Relaxed crystal structures

La6Pd3ZnSn2 (Amm2), relaxed in r2SCAN:
{"group": "Amm2", "cell": {"a": 13.507, "b": 4.349, "c": 11.644}, "sites": [["La", "2a", 0, 0, 0.137], ["La", "4c", 0.3328, 0, 0.1382], ["La", "2b", 0.5, 0, 0.8568], ["La", "4c", 0.1603, 0, 0.8624], ["Zn", "2a", 0, 0, 0.4372], ["Sn", "4c", 0.3309, 0, 0.4247], ["Pd", "2b", 0.5, 0, 0.5849], ["Pd", "4c", 0.1611, 0, 0.583]]}

La18Pd15ZnSn14 (Amm2), relaxed in r2SCAN:
{"group": "Amm2", "cell": {"a": 16.09, "b": 13.879, "c": 11.053}, "sites": [["La", "2a", 0, 0, 0.137], ["La", "4d", 0, 0.3247, 0.1168], ["La", "4c", 0.137, 0, 0.3994], ["La", "8f", 0.137, 0.3308, 0.3951], ["La", "2b", 0.5, 0, 0.8737], ["La", "4e", 0.5, 0.3496, 0.849], ["La", "4c", 0.3596, 0, 0.5845], ["La", "8f", 0.3581, 0.3352, 0.5826], ["Zn", "2a", 0, 0, 0.8108], ["Pd", "4d", 0, 0.3338, 0.8432], ["Pd", "2b", 0.5, 0, 0.1392], ["Sn", "4e", 0.5, 0.3317, 0.156], ["Pd", "4c", 0.1412, 0, 0.6917], ["Pd", "8f", 0.1462, 0.3324, 0.6928], ["Pd", "4c", 0.3508, 0, 0.2861], ["Pd", "8f", 0.3545, 0.3348, 0.2921], ["Sn", "4c", 0.2094, 0, 0.1113], ["Sn", "8f", 0.2139, 0.3348, 0.1137], ["Sn", "4c", 0.2825, 0, 0.8685], ["Sn", "8f", 0.2875, 0.3321, 0.8714]]}

La3Pd3Sn2 (Cmcm), relaxed in r2SCAN:
{"group": "Cmcm", "cell": {"a": 4.609, "b": 11.519, "c": 15.138}, "sites": [["La", "8f", 0, 0.4165, 0.1054], ["La", "4c", 0, 0.1157, 0.25], ["Pd", "4c", 0, 0.8352, 0.25], ["Pd", "8f", 0, 0.112, 0.041], ["Sn", "8f", 0, 0.7098, 0.0965]]}

Ca3La3RuPd5Sn3 (Amm2), relaxed in r2SCAN:
{"group": "Amm2", "cell": {"a": 11.964, "b": 11.054, "c": 10.607}, "sites": [["La", "2b", 0.5, 0, 0.326], ["La", "2b", 0.5, 0, 0.6958], ["La", "4c", 0.1754, 0, 0.3263], ["La", "4c", 0.1682, 0, 0.6869], ["Ca", "4e", 0.5, 0.1696, 0.0158], ["Ca", "8f", 0.1656, 0.1735, 0.0124], ["Pd", "2a", 0, 0, 0.1382], ["Ru", "4c", 0.3263, 0, 0.1636], ["Pd", "2a", 0, 0, 0.8784], ["Pd", "4c", 0.3319, 0, 0.8997], ["Pd", "4d", 0, 0.372, 0.0089], ["Pd", "8f", 0.3368, 0.3682, 0.018], ["Sn", "4d", 0, 0.2509, 0.2593], ["Sn", "8f", 0.3344, 0.2478, 0.2603]]}

La8Pd8Sn4H (Amm2), relaxed in r2SCAN:
{"group": "Amm2", "cell": {"a": 8.068, "b": 11.084, "c": 11.163}, "sites": [["La", "2a", 0, 0, 0.3142], ["La", "2a", 0, 0, 0.6772], ["La", "2b", 0.5, 0, 0.326], ["La", "2b", 0.5, 0, 0.6793], ["La", "4d", 0, 0.1752, -0.0031], ["La", "4e", 0.5, 0.1801, -0.0065], ["Pd", "4c", 0.2555, 0, 0.1245], ["Pd", "4c", 0.2484, 0, 0.8692], ["Pd", "8f", 0.2466, 0.3734, 0.0012], ["Sn", "8f", 0.2489, 0.2481, 0.2449], ["H", "2b", 0.5, 0, 0.1139]]}

Sc2HfPd2Sn (I41/amd), relaxed in r2SCAN:
{"group": "I4_1/amd", "origin": 2, "cell": {"a": 8.758, "c": 12.329}, "sites": [["Sc", "16g", 0.1892, 0.4392, 0.875], ["Hf", "8e", 0, 0.25, 0.0691], ["Pd", "16h", 0, 0.4385, 0.2802], ["Sn", "8d", 0, 0, 0.5]]}

La12ZrPd12Sn11 (Amm2), relaxed in r2SCAN:
{"group": "Amm2", "cell": {"a": 8.413, "b": 26.768, "c": 15.481}, "sites": [["La", "4c", 0.251, 0, 0.788], ["La", "4c", 0.2504, 0, 0.2935], ["La", "8f", 0.2492, 0.2491, 0.0404], ["La", "8f", 0.2546, 0.104, 0.1061], ["La", "8f", 0.2496, 0.1039, 0.6027], ["La", "8f", 0.2511, 0.3517, 0.35], ["La", "8f", 0.2494, 0.146, 0.3529], ["Zr", "4d", 0, 0.0572, 0.9402], ["Pd", "4c", 0.2531, 0, -0.0019], ["Pd", "4c", 0.2503, 0, 0.4967], ["Pd", "8f", 0.2505, 0.2495, 0.2482], ["Pd", "4d", 0, 0.1585, -0.0036], ["Pd", "4d", 0, 0.167, 0.499], ["Pd", "4d", 0, 0.4168, 0.259], ["Pd", "4d", 0, 0.0824, 0.2499], ["Pd", "4e", 0.5, 0.1674, -0.0001], ["Pd", "4e", 0.5, 0.1669, 0.4992], ["Pd", "4e", 0.5, 0.4159, 0.2468], ["Pd", "4e", 0.5, 0.084, 0.2513], ["Sn", "2a", 0, 0, 0.1193], ["Sn", "2a", 0, 0, 0.6193], ["Sn", "4d", 0, 0.2489, 0.3711], ["Sn", "4d", 0, 0.0621, 0.4386], ["Sn", "4d", 0, 0.3107, 0.185], ["Sn", "4d", 0, 0.1888, 0.1865], ["Sn", "2b", 0.5, 0, 0.1267], ["Sn", "2b", 0.5, 0, 0.6197], ["Sn", "4e", 0.5, 0.2486, 0.3724], ["Sn", "4e", 0.5, 0.0645, 0.936], ["Sn", "4e", 0.5, 0.0623, 0.4385], ["Sn", "4e", 0.5, 0.3105, 0.1843], ["Sn", "4e", 0.5, 0.1891, 0.188]]}

Y12ZrPd12Sn11 (Amm2), relaxed in r2SCAN:
{"group": "Amm2", "cell": {"a": 8.058, "b": 26.033, "c": 15.016}, "sites": [["Y", "4c", 0.2602, 0, 0.792], ["Y", "4c", 0.2487, 0, 0.2996], ["Y", "8f", 0.2497, 0.2497, 0.0471], ["Y", "8f", 0.2562, 0.1021, 0.1057], ["Y", "8f", 0.2501, 0.1018, 0.6024], ["Y", "8f", 0.2549, 0.3491, 0.3506], ["Y", "8f", 0.2488, 0.148, 0.3529], ["Zr", "4d", 0, 0.0616, 0.9387], ["Pd", "4c", 0.2575, 0, -0.0014], ["Pd", "4c", 0.2492, 0, 0.5], ["Pd", "8f", 0.2485, 0.2494, 0.2505], ["Pd", "4d", 0, 0.1614, -0.0033], ["Pd", "4d", 0, 0.1664, 0.5015], ["Pd", "4d", 0, 0.4175, 0.2602], ["Pd", "4d", 0, 0.0825, 0.2503], ["Pd", "4e", 0.5, 0.1684, 0.0018], ["Pd", "4e", 0.5, 0.1665, 0.5009], ["Pd", "4e", 0.5, 0.4157, 0.2482], ["Pd", "4e", 0.5, 0.0839, 0.2528], ["Sn", "2a", 0, 0, 0.1235], ["Sn", "2a", 0, 0, 0.6301], ["Sn", "4d", 0, 0.2496, 0.3802], ["Sn", "4d", 0, 0.0646, 0.4373], ["Sn", "4d", 0, 0.3146, 0.1861], ["Sn", "4d", 0, 0.1855, 0.1838], ["Sn", "2b", 0.5, 0, 0.135], ["Sn", "2b", 0.5, 0, 0.6258], ["Sn", "4e", 0.5, 0.2481, 0.3793], ["Sn", "4e", 0.5, 0.0673, 0.9346], ["Sn", "4e", 0.5, 0.0647, 0.4374], ["Sn", "4e", 0.5, 0.3131, 0.1841], ["Sn", "4e", 0.5, 0.1863, 0.1878]]}

La12TiPd12Sn11 (Amm2), relaxed in r2SCAN:
{"group": "Amm2", "cell": {"a": 8.404, "b": 26.668, "c": 15.442}, "sites": [["La", "4c", 0.247, 0, 0.7916], ["La", "4c", 0.2482, 0, 0.291], ["La", "8f", 0.2496, 0.2487, 0.0386], ["La", "8f", 0.2502, 0.1028, 0.1009], ["La", "8f", 0.2499, 0.1038, 0.602], ["La", "8f", 0.2445, 0.3539, 0.3499], ["La", "8f", 0.2503, 0.1459, 0.3512], ["Ti", "4d", 0, 0.0515, 0.9365], ["Pd", "4c", 0.2617, 0, 0.0004], ["Pd", "4c", 0.2504, 0, 0.4959], ["Pd", "8f", 0.2514, 0.2497, 0.2468], ["Pd", "4d", 0, 0.1615, -0.0057], ["Pd", "4d", 0, 0.1671, 0.4969], ["Pd", "4d", 0, 0.4158, 0.2482], ["Pd", "4d", 0, 0.0824, 0.2473], ["Pd", "4e", 0.5, 0.1668, -0.0024], ["Pd", "4e", 0.5, 0.1673, 0.4975], ["Pd", "4e", 0.5, 0.4163, 0.246], ["Pd", "4e", 0.5, 0.0841, 0.2493], ["Sn", "2a", 0, 0, 0.1139], ["Sn", "2a", 0, 0, 0.6187], ["Sn", "4d", 0, 0.2489, 0.369], ["Sn", "4d", 0, 0.0622, 0.4374], ["Sn", "4d", 0, 0.3103, 0.1831], ["Sn", "4d", 0, 0.1887, 0.1855], ["Sn", "2b", 0.5, 0, 0.1288], ["Sn", "2b", 0.5, 0, 0.6207], ["Sn", "4e", 0.5, 0.2498, 0.3702], ["Sn", "4e", 0.5, 0.0639, 0.9341], ["Sn", "4e", 0.5, 0.062, 0.4371], ["Sn", "4e", 0.5, 0.3109, 0.1844], ["Sn", "4e", 0.5, 0.188, 0.1857]]}

La12ScPd11AgSn11 (Amm2), relaxed in r2SCAN:
{"group": "Amm2", "cell": {"a": 8.42, "b": 26.832, "c": 15.509}, "sites": [["La", "4c", 0.2608, 0, 0.79], ["La", "4c", 0.2488, 0, 0.2917], ["La", "8f", 0.2488, 0.2489, 0.0393], ["La", "8f", 0.2544, 0.1035, 0.1041], ["La", "8f", 0.2538, 0.1046, 0.5989], ["La", "8f", 0.2534, 0.3502, 0.3511], ["La", "8f", 0.249, 0.1459, 0.3508], ["Sc", "4d", 0, 0.0563, 0.9424], ["Pd", "4c", 0.2564, 0, -0.0022], ["Pd", "4c", 0.25, 0, 0.4953], ["Pd", "8f", 0.2515, 0.2491, 0.2468], ["Pd", "4d", 0, 0.16, -0.0059], ["Pd", "4d", 0, 0.1668, 0.4973], ["Ag", "4d", 0, 0.4168, 0.2519], ["Pd", "4d", 0, 0.0822, 0.2478], ["Pd", "4e", 0.5, 0.1678, -0.0016], ["Pd", "4e", 0.5, 0.1669, 0.4974], ["Pd", "4e", 0.5, 0.4152, 0.2459], ["Pd", "4e", 0.5, 0.0842, 0.2497], ["Sn", "2a", 0, 0, 0.117], ["Sn", "2a", 0, 0, 0.6169], ["Sn", "4d", 0, 0.2483, 0.3692], ["Sn", "4d", 0, 0.0622, 0.4373], ["Sn", "4d", 0, 0.3096, 0.1827], ["Sn", "4d", 0, 0.1886, 0.1851], ["Sn", "2b", 0.5, 0, 0.1283], ["Sn", "2b", 0.5, 0, 0.6176], ["Sn", "4e", 0.5, 0.2477, 0.3712], ["Sn", "4e", 0.5, 0.065, 0.9356], ["Sn", "4e", 0.5, 0.0619, 0.4361], ["Sn", "4e", 0.5, 0.3101, 0.1834], ["Sn", "4e", 0.5, 0.1886, 0.1862]]}

Sm12ScPd11AgSn11 (Amm2), relaxed in r2SCAN:
{"group": "Amm2", "cell": {"a": 8.168, "b": 26.309, "c": 15.217}, "sites": [["Sm", "4c", 0.2663, 0, 0.792], ["Sm", "4c", 0.2482, 0, 0.2971], ["Sm", "8f", 0.2491, 0.2495, 0.0449], ["Sm", "8f", 0.2561, 0.1025, 0.1059], ["Sm", "8f", 0.2534, 0.1032, 0.5997], ["Sm", "8f", 0.2545, 0.3492, 0.3528], ["Sm", "8f", 0.2487, 0.1474, 0.3522], ["Sc", "4d", 0, 0.0593, 0.9461], ["Pd", "4c", 0.2575, 0, -0.0018], ["Pd", "4c", 0.2496, 0, 0.4982], ["Pd", "8f", 0.2497, 0.2494, 0.2496], ["Pd", "4d", 0, 0.1618, -0.0037], ["Pd", "4d", 0, 0.1666, 0.5003], ["Ag", "4d", 0, 0.4179, 0.2562], ["Pd", "4d", 0, 0.0825, 0.2498], ["Pd", "4e", 0.5, 0.1682, 0.0013], ["Pd", "4e", 0.5, 0.1668, 0.4999], ["Pd", "4e", 0.5, 0.4156, 0.2479], ["Pd", "4e", 0.5, 0.0841, 0.2522], ["Sn", "2a", 0, 0, 0.1224], ["Sn", "2a", 0, 0, 0.6239], ["Sn", "4d", 0, 0.2489, 0.3765], ["Sn", "4d", 0, 0.064, 0.4373], ["Sn", "4d", 0, 0.3124, 0.1845], ["Sn", "4d", 0, 0.1865, 0.1849], ["Sn", "2b", 0.5, 0, 0.1337], ["Sn", "2b", 0.5, 0, 0.6223], ["Sn", "4e", 0.5, 0.2479, 0.3769], ["Sn", "4e", 0.5, 0.0668, 0.9356], ["Sn", "4e", 0.5, 0.0638, 0.4365], ["Sn", "4e", 0.5, 0.3123, 0.1848], ["Sn", "4e", 0.5, 0.1872, 0.1875]]}

SmPdSn (P-62m), relaxed in r2SCAN:
{"group": "P-62m", "cell": {"a": 7.562, "c": 4.077}, "sites": [["Sm", "3g", 0.5899, 0, 0.5], ["Sn", "3f", 0.2536, 0, 0], ["Pd", "1b", 0, 0, 0.5], ["Pd", "2c", "1/3", "2/3", 0]]}
